Relaxed point defects in CaPtMg2 (Cmcm)

Each is one defect in a periodic cell, named by the atoms that it adds and removes. Nearby atoms may have rearranged, and its site needn't be the most stable one. Unless it was free, the lattice is the bulk crystal's, which may come from another functional.

One interstitial H atom (Ca4HMg8Pt4), relaxed in r2SCAN with the lattice free:
17
Lattice="-2.1265 -5.3387 0.0147 -4.2093 10.6599 -0.0318 10.5648 -5.2884 -8.0506" pbc="T T T"
Mg 6.271 -3.599 -7.589
Mg 4.175 1.709 -7.584
Ca 4.176 4.714 -6.089
Pt 4.156 -2.796 -6.047
Pt 2.024 2.404 -6.047
Ca 6.331 -0.568 -5.946
Mg 2.027 -3.599 -4.508
Mg -0.112 1.71 -4.505
H 1.235 5.315 -4.049
Mg 2.007 3.581 -3.562
Mg 4.143 -1.697 -3.53
Ca -2.139 0.568 -2.097
Ca -0.055 -4.716 -1.981
Pt 2.027 -2.442 -2.024
Pt -0.072 2.834 -1.979
Mg -0.056 -1.695 -0.464
Mg -2.186 3.579 -0.462
